Relaxed structures: P-6m2 WC(10-11) on Pnma PtGe(001)

4 cells of WC(10-11) on 2 of PtGe(001), with [1-210] along [100]; the film is strained by −0.9% and −2.0% in the plane and +0.9% along its normal. The learned potential PET-MAD placed the film on the substrate, for up to three pairs of terminations. DFT then relaxed up to 6 Å on each side of the interface, with the rest of the substrate held and the rest of the film rigid, and the same atoms of each slab alone.

The interface (28 C, 16 Ge, 16 Pt and 28 W atoms), relaxed in r2SCAN+rVV10:
88
Lattice="0 5.7568 0 -7.4256 0 0 0 0 38.4" pbc="T T F"
Ge -6.497 4.033 6.941
Ge -2.784 4.033 6.941
Pt -4.644 5.697 7.68
Pt -0.931 5.697 7.68
Pt -4.647 2.88 8.193
Pt -0.934 2.88 8.193
Ge -6.498 1.155 8.788
Ge -2.785 1.155 8.788
Ge -4.641 4.653 9.951
Ge -0.929 4.653 9.951
Pt -6.501 2.902 10.592
Pt -2.788 2.902 10.592
Pt -6.498 0.027 11.248
Pt -2.785 0.027 11.248
Ge -4.641 1.809 11.896
Ge -0.928 1.809 11.896
Ge -6.501 3.982 13.002
Ge -2.783 4.016 12.996
Pt -4.667 0.021 13.592
Pt -0.89 0.018 13.61
Pt -4.647 2.882 14.313
Pt -0.933 2.872 14.32
Ge -2.78 1.022 14.954
Ge -6.491 1.228 14.967
Ge -0.831 4.601 16.101
Ge -4.675 4.653 16.064
Pt -2.764 2.875 16.607
Pt -6.465 0.295 17.298
Pt -6.401 3.251 17.296
Pt -2.747 5.587 17.282
Ge -4.489 1.7 17.948
Ge -1.127 1.634 18.049
W -6.547 1.877 19.729
W -2.77 3.392 19.666
W -6.527 4.747 19.692
W -2.767 0.463 19.818
C -4.358 1.9 20.011
C -4.428 4.769 20.048
C -0.672 0.478 20.134
C -0.685 3.346 20.098
W -4.883 0.453 21.6
W -1.163 1.917 21.636
W -4.875 3.348 21.587
W -1.157 4.777 21.629
C -6.459 1.909 21.922
C -2.765 3.342 21.908
C -6.46 4.78 21.925
C -2.766 0.455 21.955
W -6.956 0.464 23.515
W -3.251 1.905 23.515
W -6.952 3.343 23.518
W -3.249 4.777 23.517
C -4.83 0.461 23.822
C -1.119 1.906 23.828
C -4.83 3.342 23.817
C -1.118 4.779 23.824
W -1.615 0.463 25.405
W -5.327 1.902 25.405
W -1.615 3.342 25.405
W -5.327 4.781 25.405
C -6.911 0.465 25.725
C -3.198 1.904 25.725
C -6.911 3.344 25.725
C -3.198 4.783 25.725
W -3.7 0.463 27.311
W -7.412 1.903 27.311
W -3.7 3.342 27.311
W -7.412 4.781 27.311
C -1.57 0.464 27.625
C -5.283 1.903 27.625
C -1.57 3.342 27.625
C -5.283 4.782 27.625
W -5.782 0.464 29.23
W -2.069 1.903 29.23
W -5.782 3.342 29.23
W -2.069 4.781 29.23
C -3.661 0.463 29.532
C -7.373 1.903 29.532
C -3.661 3.342 29.532
C -7.373 4.781 29.532
W -0.466 0.464 31.103
W -4.179 1.903 31.103
W -0.466 3.343 31.103
W -4.179 4.782 31.103
C -5.714 0.467 31.396
C -2.001 1.906 31.396
C -5.714 3.345 31.396
C -2.001 4.785 31.396

The strained slab of P-6m2 WC(10-11) alone (28 C and 28 W atoms), relaxed in r2SCAN+rVV10:
56
Lattice="0 5.7568 0 -7.4256 0 0 0 0 25.6" pbc="T T F"
W -2.812 0.479 6.996
W -6.525 1.919 6.996
W -2.812 3.358 6.996
W -6.525 4.797 6.996
C -0.677 0.479 7.25
C -4.39 1.919 7.25
C -0.677 3.358 7.25
C -4.39 4.797 7.25
W -4.883 0.479 8.834
W -1.17 1.919 8.834
W -4.883 3.358 8.834
W -1.17 4.797 8.834
C -2.759 0.48 9.111
C -6.472 1.919 9.111
C -2.759 3.358 9.111
C -6.472 4.797 9.111
W -6.967 0.48 10.721
W -3.254 1.919 10.721
W -6.967 3.358 10.721
W -3.254 4.797 10.721
C -4.837 0.479 11.029
C -1.124 1.919 11.029
C -4.837 3.358 11.029
C -1.124 4.797 11.029
W -1.624 0.479 12.611
W -5.337 1.918 12.611
W -1.624 3.358 12.611
W -5.337 4.797 12.611
C -6.921 0.481 12.931
C -3.208 1.92 12.931
C -6.921 3.36 12.931
C -3.208 4.799 12.931
W -3.709 0.479 14.518
W -7.422 1.918 14.518
W -3.709 3.358 14.518
W -7.422 4.797 14.518
C -1.58 0.48 14.831
C -5.293 1.919 14.831
C -1.58 3.358 14.831
C -5.293 4.797 14.831
W -5.792 0.48 16.436
W -2.079 1.919 16.436
W -5.792 3.358 16.436
W -2.079 4.797 16.436
C -3.671 0.479 16.738
C -7.383 1.918 16.738
C -3.671 3.358 16.738
C -7.383 4.797 16.738
W -0.476 0.48 18.309
W -4.188 1.919 18.309
W -0.476 3.359 18.309
W -4.188 4.798 18.309
C -5.723 0.483 18.603
C -2.011 1.922 18.603
C -5.723 3.361 18.603
C -2.011 4.801 18.603
